Relaxed surfaces of GaCu3Pt5Co15 (P-3m1)

Miller indices refer to the conventional cell with roughly a = 5.2 Å, c = 24.9 Å. A slab's termination, or an adsorbate's site, needn't be the most stable one. Unless it was free, the lattice is the bulk crystal's, which may come from another functional.

A (0001) slab (30 Co, 6 Cu, 2 Ga and 10 Pt atoms, net moment 59.8 μB), relaxed in r2SCAN:
48
Lattice="5.1832 0 0 -2.5916 4.4888 0 0 0 37.0106" pbc="T T F"
Ga 0 2.993 7.13
Cu 1.267 0.731 7.15
Cu 3.917 0.731 7.15
Cu 2.592 3.026 7.15
Pt 2.592 1.496 9.244
Co 0 1.432 9.285
Co -1.351 3.773 9.285
Co 1.351 3.773 9.285
Co 1.225 0.707 11.285
Co 3.958 0.707 11.285
Pt 0 2.993 11.33
Co 2.592 3.074 11.285
Pt 2.592 1.496 13.347
Co 0 1.404 13.37
Co -1.376 3.787 13.37
Co 1.376 3.787 13.37
Co 1.224 0.706 15.42
Co 3.96 0.706 15.42
Pt 0 2.993 15.421
Co 2.592 3.076 15.42
Co 0 1.409 17.476
Pt 2.592 1.496 17.478
Co -1.371 3.784 17.476
Co 1.371 3.784 17.476
Co 1.22 0.705 19.535
Co 3.963 0.705 19.535
Pt 0 2.993 19.533
Co 2.592 3.08 19.535
Co 0 1.413 21.59
Pt 2.592 1.496 21.589
Co -1.368 3.782 21.59
Co 1.368 3.782 21.59
Co 1.216 0.702 23.641
Co 3.967 0.702 23.641
Co 2.592 3.085 23.641
Pt 0 2.993 23.663
Co 0 1.414 25.726
Pt 2.592 1.496 25.68
Co -1.367 3.782 25.726
Co 1.367 3.782 25.726
Co 1.241 0.716 27.725
Co 3.943 0.716 27.725
Co 2.592 3.056 27.725
Pt 0 2.993 27.766
Cu 0 1.463 29.86
Ga 2.592 1.496 29.88
Cu -1.325 3.758 29.86
Cu 1.325 3.758 29.86

A (0001) slab with C added as an adsorbate (1 C, 30 Co, 6 Cu, 2 Ga and 10 Pt atoms, net moment 59.6 μB), relaxed in r2SCAN with the first 40 atoms held:
49
Lattice="5.1832 0 0 -2.5916 4.4888 0 0 0 37.0106" pbc="T T F"
Cu 1.267 0.731 5.9
Cu 3.917 0.731 5.9
Ga 0 2.993 5.88
Cu 2.592 3.026 5.9
Co 0 1.432 8.035
Pt 2.592 1.496 7.994
Co -1.351 3.773 8.035
Co 1.351 3.773 8.035
Co 1.225 0.707 10.035
Co 3.958 0.707 10.035
Co 2.592 3.074 10.035
Pt 0 2.993 10.08
Co 0 1.404 12.12
Pt 2.592 1.496 12.097
Co -1.376 3.787 12.12
Co 1.376 3.787 12.12
Co 1.224 0.706 14.17
Co 3.96 0.706 14.17
Pt 0 2.993 14.171
Co 2.592 3.076 14.17
Co 0 1.409 16.226
Pt 2.592 1.496 16.228
Co -1.371 3.784 16.226
Co 1.371 3.784 16.226
Co 1.22 0.705 18.285
Co 3.963 0.705 18.285
Pt 0 2.993 18.283
Co 2.592 3.08 18.285
Co 0 1.413 20.34
Pt 2.592 1.496 20.339
Co -1.368 3.782 20.34
Co 1.368 3.782 20.34
Co 1.216 0.702 22.391
Co 3.967 0.702 22.391
Pt 0 2.993 22.413
Co 2.592 3.085 22.391
Pt 2.592 1.496 24.43
Co 0 1.414 24.476
Co -1.367 3.782 24.476
Co 1.367 3.782 24.476
Co 1.225 0.706 26.469
Co 3.96 0.706 26.469
Co 2.592 3.075 26.469
Pt 0.001 2.992 26.555
Ga 2.594 1.495 28.486
Cu 0.003 1.514 28.713
Cu -1.275 3.729 28.714
Cu 1.282 3.729 28.713
C -2.588 4.487 29.752

A (0001) slab with C added as an adsorbate (1 C, 30 Co, 6 Cu, 2 Ga and 10 Pt atoms, net moment 59.7 μB), relaxed in r2SCAN with the first 40 atoms held:
49
Lattice="5.1832 0 0 -2.5916 4.4888 0 0 0 37.0106" pbc="T T F"
Cu 1.267 0.731 5.9
Cu 3.917 0.731 5.9
Ga 0 2.993 5.88
Cu 2.592 3.026 5.9
Co 0 1.432 8.035
Pt 2.592 1.496 7.994
Co -1.351 3.773 8.035
Co 1.351 3.773 8.035
Co 1.225 0.707 10.035
Co 3.958 0.707 10.035
Co 2.592 3.074 10.035
Pt 0 2.993 10.08
Co 0 1.404 12.12
Pt 2.592 1.496 12.097
Co -1.376 3.787 12.12
Co 1.376 3.787 12.12
Co 1.224 0.706 14.17
Co 3.96 0.706 14.17
Pt 0 2.993 14.171
Co 2.592 3.076 14.17
Co 0 1.409 16.226
Pt 2.592 1.496 16.228
Co -1.371 3.784 16.226
Co 1.371 3.784 16.226
Co 1.22 0.705 18.285
Co 3.963 0.705 18.285
Pt 0 2.993 18.283
Co 2.592 3.08 18.285
Co 0 1.413 20.34
Pt 2.592 1.496 20.339
Co -1.368 3.782 20.34
Co 1.368 3.782 20.34
Co 1.216 0.702 22.391
Co 3.967 0.702 22.391
Pt 0 2.993 22.413
Co 2.592 3.085 22.391
Pt 2.592 1.496 24.43
Co 0 1.414 24.476
Co -1.367 3.782 24.476
Co 1.367 3.782 24.476
Co 1.241 0.701 26.47
Co 3.938 0.7 26.47
Pt -0.003 2.999 26.526
Co 2.589 3.033 26.488
Cu -0.004 1.45 28.592
Ga 2.586 1.66 28.623
Cu -1.37 3.734 28.691
Cu 1.354 3.735 28.691
C 2.584 0.022 29.641

A (0001) slab with C added as an adsorbate (1 C, 30 Co, 6 Cu, 2 Ga and 10 Pt atoms, net moment 59.5 μB), relaxed in r2SCAN with the first 40 atoms held:
49
Lattice="5.1832 0 0 -2.5916 4.4888 0 0 0 37.0106" pbc="T T F"
Cu 1.267 0.731 5.9
Cu 3.917 0.731 5.9
Ga 0 2.993 5.88
Cu 2.592 3.026 5.9
Co 0 1.432 8.035
Pt 2.592 1.496 7.994
Co -1.351 3.773 8.035
Co 1.351 3.773 8.035
Co 1.225 0.707 10.035
Co 3.958 0.707 10.035
Co 2.592 3.074 10.035
Pt 0 2.993 10.08
Co 0 1.404 12.12
Pt 2.592 1.496 12.097
Co -1.376 3.787 12.12
Co 1.376 3.787 12.12
Co 1.224 0.706 14.17
Co 3.96 0.706 14.17
Pt 0 2.993 14.171
Co 2.592 3.076 14.17
Co 0 1.409 16.226
Pt 2.592 1.496 16.228
Co -1.371 3.784 16.226
Co 1.371 3.784 16.226
Co 1.22 0.705 18.285
Co 3.963 0.705 18.285
Pt 0 2.993 18.283
Co 2.592 3.08 18.285
Co 0 1.413 20.34
Pt 2.592 1.496 20.339
Co -1.368 3.782 20.34
Co 1.368 3.782 20.34
Co 1.216 0.702 22.391
Co 3.967 0.702 22.391
Pt 0 2.993 22.413
Co 2.592 3.085 22.391
Pt 2.592 1.496 24.43
Co 0 1.414 24.476
Co -1.367 3.782 24.476
Co 1.367 3.782 24.476
Co 1.233 0.712 26.492
Co 3.94 0.731 26.485
Pt 0.013 3 26.503
Co 2.603 3.047 26.485
Cu 1.327 3.759 28.609
Cu -0.062 1.515 28.686
Ga 2.679 1.547 28.654
Cu -1.311 3.678 28.686
C 1.253 0.723 29.695

A (0001) slab with CH3 added as an adsorbate (1 C, 30 Co, 6 Cu, 2 Ga, 3 H and 10 Pt atoms, net moment 59.6 μB), relaxed in r2SCAN with the first 40 atoms held:
52
Lattice="5.1832 0 0 -2.5916 4.4888 0 0 0 37.0106" pbc="T T F"
Cu 1.267 0.731 5.9
Cu 3.917 0.731 5.9
Ga 0 2.993 5.88
Cu 2.592 3.026 5.9
Co 0 1.432 8.035
Pt 2.592 1.496 7.994
Co -1.351 3.773 8.035
Co 1.351 3.773 8.035
Co 1.225 0.707 10.035
Co 3.958 0.707 10.035
Co 2.592 3.074 10.035
Pt 0 2.993 10.08
Co 0 1.404 12.12
Pt 2.592 1.496 12.097
Co -1.376 3.787 12.12
Co 1.376 3.787 12.12
Co 1.224 0.706 14.17
Co 3.96 0.706 14.17
Pt 0 2.993 14.171
Co 2.592 3.076 14.17
Co 0 1.409 16.226
Pt 2.592 1.496 16.228
Co -1.371 3.784 16.226
Co 1.371 3.784 16.226
Co 1.22 0.705 18.285
Co 3.963 0.705 18.285
Pt 0 2.993 18.283
Co 2.592 3.08 18.285
Co 0 1.413 20.34
Pt 2.592 1.496 20.339
Co -1.368 3.782 20.34
Co 1.368 3.782 20.34
Co 1.216 0.702 22.391
Co 3.967 0.702 22.391
Pt 0 2.993 22.413
Co 2.592 3.085 22.391
Pt 2.592 1.496 24.43
Co 0 1.414 24.476
Co -1.367 3.782 24.476
Co 1.367 3.782 24.476
Co 1.226 0.702 26.5
Co 3.959 0.702 26.499
Pt 0.001 2.987 26.476
Co 2.593 3.069 26.501
Ga 2.593 1.485 28.492
Cu 0.002 1.486 28.67
Cu -1.286 3.724 28.674
Cu 1.291 3.725 28.673
C 0.002 2.975 30.328
H 0.003 1.959 30.752
H -0.875 3.481 30.757
H 0.882 3.48 30.754

A (0001) slab with CH3 added as an adsorbate (1 C, 30 Co, 6 Cu, 2 Ga, 3 H and 10 Pt atoms, net moment 59.8 μB), relaxed in r2SCAN with the first 40 atoms held:
52
Lattice="5.1832 0 0 -2.5916 4.4888 0 0 0 37.0106" pbc="T T F"
Cu 1.267 0.731 5.9
Cu 3.917 0.731 5.9
Ga 0 2.993 5.88
Cu 2.592 3.026 5.9
Co 0 1.432 8.035
Pt 2.592 1.496 7.994
Co -1.351 3.773 8.035
Co 1.351 3.773 8.035
Co 1.225 0.707 10.035
Co 3.958 0.707 10.035
Co 2.592 3.074 10.035
Pt 0 2.993 10.08
Co 0 1.404 12.12
Pt 2.592 1.496 12.097
Co -1.376 3.787 12.12
Co 1.376 3.787 12.12
Co 1.224 0.706 14.17
Co 3.96 0.706 14.17
Pt 0 2.993 14.171
Co 2.592 3.076 14.17
Co 0 1.409 16.226
Pt 2.592 1.496 16.228
Co -1.371 3.784 16.226
Co 1.371 3.784 16.226
Co 1.22 0.705 18.285
Co 3.963 0.705 18.285
Pt 0 2.993 18.283
Co 2.592 3.08 18.285
Co 0 1.413 20.34
Pt 2.592 1.496 20.339
Co -1.368 3.782 20.34
Co 1.368 3.782 20.34
Co 1.216 0.702 22.391
Co 3.967 0.702 22.391
Pt 0 2.993 22.413
Co 2.592 3.085 22.391
Pt 2.592 1.496 24.43
Co 0 1.414 24.476
Co -1.367 3.782 24.476
Co 1.367 3.782 24.476
Co 1.232 0.71 26.442
Co 3.952 0.71 26.442
Co 2.592 3.066 26.442
Pt 0.001 2.992 26.667
Ga 2.593 1.495 28.487
Cu 0.001 1.441 28.701
Cu -1.34 3.766 28.7
Cu 1.343 3.766 28.7
C -2.59 4.487 30.366
H 0.002 1.013 30.789
H -1.711 3.979 30.789
H 1.714 3.98 30.789
